Relaxed structures: AgPbSeF

Biaxial strain was applied to AgPbSeF in the (001) plane. Positive strain is tensile. Indices refer to the conventional cell of the ordered crystal (P4/nmm). The atoms and the rest of the lattice relaxed, so that the only stress is the imposed one.

AgPbSeF (P4/nmm), relaxed in HSE06 (VASP):
{"group": "P4/nmm", "origin": 2, "cell": {"a": 4.147, "c": 9.494}, "sites": [["Ag", "2a", 0.25, 0.75, 0], ["F", "2b", 0.25, 0.75, 0.5], ["Pb", "2c", 0.25, 0.25, 0.6575], ["Se", "2c", 0.25, 0.25, 0.1947]]}

AgPbSeF (P4/nmm), -2% biaxial strain in the (001) plane, relaxed in HSE06 (VASP):
{"group": "P4/nmm", "origin": 2, "cell": {"a": 4.064, "c": 9.735}, "sites": [["Ag", "2a", 0.25, 0.75, 0], ["F", "2b", 0.25, 0.75, 0.5], ["Pb", "2c", 0.25, 0.25, 0.6573], ["Se", "2c", 0.25, 0.25, 0.1942]]}

AgPbSeF (P4/nmm), -2% biaxial strain in the (001) plane, relaxed in PBEsol (GPAW):
{"group": "P4/nmm", "origin": 2, "cell": {"a": 4.002, "c": 9.631}, "sites": [["Ag", "2a", 0.25, 0.75, 0], ["F", "2b", 0.25, 0.75, 0.5], ["Pb", "2c", 0.25, 0.25, 0.6594], ["Se", "2c", 0.25, 0.25, 0.1954]]}

AgPbSeF (P4/nmm), -2% biaxial strain in the (001) plane, relaxed in r2SCAN (VASP):
{"group": "P4/nmm", "origin": 2, "cell": {"a": 4.045, "c": 9.771}, "sites": [["Ag", "2a", 0.25, 0.75, 0], ["F", "2b", 0.25, 0.75, 0.5], ["Pb", "2c", 0.25, 0.25, 0.6565], ["Se", "2c", 0.25, 0.25, 0.1956]]}

AgPbSeF (P4/nmm), -1% biaxial strain in the (001) plane, relaxed in HSE06 (VASP):
{"group": "P4/nmm", "origin": 2, "cell": {"a": 4.105, "c": 9.616}, "sites": [["Ag", "2a", 0.25, 0.75, 0], ["F", "2b", 0.25, 0.75, 0.5], ["Pb", "2c", 0.25, 0.25, 0.6574], ["Se", "2c", 0.25, 0.25, 0.1944]]}

AgPbSeF (P4/nmm), -1% biaxial strain in the (001) plane, relaxed in PBEsol (GPAW):
{"group": "P4/nmm", "origin": 2, "cell": {"a": 4.043, "c": 9.496}, "sites": [["Ag", "2a", 0.25, 0.75, 0], ["F", "2b", 0.25, 0.75, 0.5], ["Pb", "2c", 0.25, 0.25, 0.6598], ["Se", "2c", 0.25, 0.25, 0.1958]]}

AgPbSeF (P4/nmm), +1% biaxial strain in the (001) plane, relaxed in HSE06 (VASP):
{"group": "P4/nmm", "origin": 2, "cell": {"a": 4.188, "c": 9.374}, "sites": [["Ag", "2a", 0.25, 0.75, 0], ["F", "2b", 0.25, 0.75, 0.5], ["Pb", "2c", 0.25, 0.25, 0.6576], ["Se", "2c", 0.25, 0.25, 0.1948]]}

AgPbSeF (P4/nmm), +1% biaxial strain in the (001) plane, relaxed in PBEsol (GPAW):
{"group": "P4/nmm", "origin": 2, "cell": {"a": 4.124, "c": 9.218}, "sites": [["Ag", "2a", 0.25, 0.75, 0], ["F", "2b", 0.25, 0.75, 0.5], ["Pb", "2c", 0.25, 0.25, 0.6607], ["Se", "2c", 0.25, 0.25, 0.1966]]}

AgPbSeF (P4/nmm), +1% biaxial strain in the (001) plane, relaxed in r2SCAN (VASP):
{"group": "P4/nmm", "origin": 2, "cell": {"a": 4.169, "c": 9.387}, "sites": [["Ag", "2a", 0.25, 0.75, 0], ["F", "2b", 0.25, 0.75, 0.5], ["Pb", "2c", 0.25, 0.25, 0.6569], ["Se", "2c", 0.25, 0.25, 0.1965]]}

AgPbSeF (P4/nmm), +2% biaxial strain in the (001) plane, relaxed in HSE06 (VASP):
{"group": "P4/nmm", "origin": 2, "cell": {"a": 4.229, "c": 9.25}, "sites": [["Ag", "2a", 0.25, 0.75, 0], ["F", "2b", 0.25, 0.75, 0.5], ["Pb", "2c", 0.25, 0.25, 0.6575], ["Se", "2c", 0.25, 0.25, 0.195]]}

AgPbSeF (P4/nmm), +2% biaxial strain in the (001) plane, relaxed in PBEsol (GPAW):
{"group": "P4/nmm", "origin": 2, "cell": {"a": 4.165, "c": 9.077}, "sites": [["Ag", "2a", 0.25, 0.75, 0], ["F", "2b", 0.25, 0.75, 0.5], ["Pb", "2c", 0.25, 0.25, 0.6611], ["Se", "2c", 0.25, 0.25, 0.197]]}

AgPbSeF (P4/nmm), +2% biaxial strain in the (001) plane, relaxed in r2SCAN (VASP):
{"group": "P4/nmm", "origin": 2, "cell": {"a": 4.21, "c": 9.255}, "sites": [["Ag", "2a", 0.25, 0.75, 0], ["F", "2b", 0.25, 0.75, 0.5], ["Pb", "2c", 0.25, 0.25, 0.6569], ["Se", "2c", 0.25, 0.25, 0.1968]]}

AgPbSeF (P4/nmm), +2% biaxial strain in the (001) plane, other dimensions held, relaxed in HSE06 (VASP):
{"group": "P4/nmm", "origin": 2, "cell": {"a": 4.229, "c": 9.496}, "sites": [["Ag", "2a", 0.25, 0.75, 0], ["F", "2b", 0.25, 0.75, 0.5], ["Pb", "2c", 0.25, 0.25, 0.656], ["Se", "2c", 0.25, 0.25, 0.193]]}

AgPbSeF (P4/nmm), +2% biaxial strain in the (001) plane, other dimensions held, relaxed in PBEsol (GPAW):
{"group": "P4/nmm", "origin": 2, "cell": {"a": 4.165, "c": 9.358}, "sites": [["Ag", "2a", 0.25, 0.75, 0], ["F", "2b", 0.25, 0.75, 0.5], ["Pb", "2c", 0.25, 0.25, 0.6589], ["Se", "2c", 0.25, 0.25, 0.1942]]}

AgPbSeF (P4/nmm), +2% biaxial strain in the (001) plane, other dimensions held, relaxed in r2SCAN (VASP):
{"group": "P4/nmm", "origin": 2, "cell": {"a": 4.21, "c": 9.517}, "sites": [["Ag", "2a", 0.25, 0.75, 0], ["F", "2b", 0.25, 0.75, 0.5], ["Pb", "2c", 0.25, 0.25, 0.6551], ["Se", "2c", 0.25, 0.25, 0.1946]]}
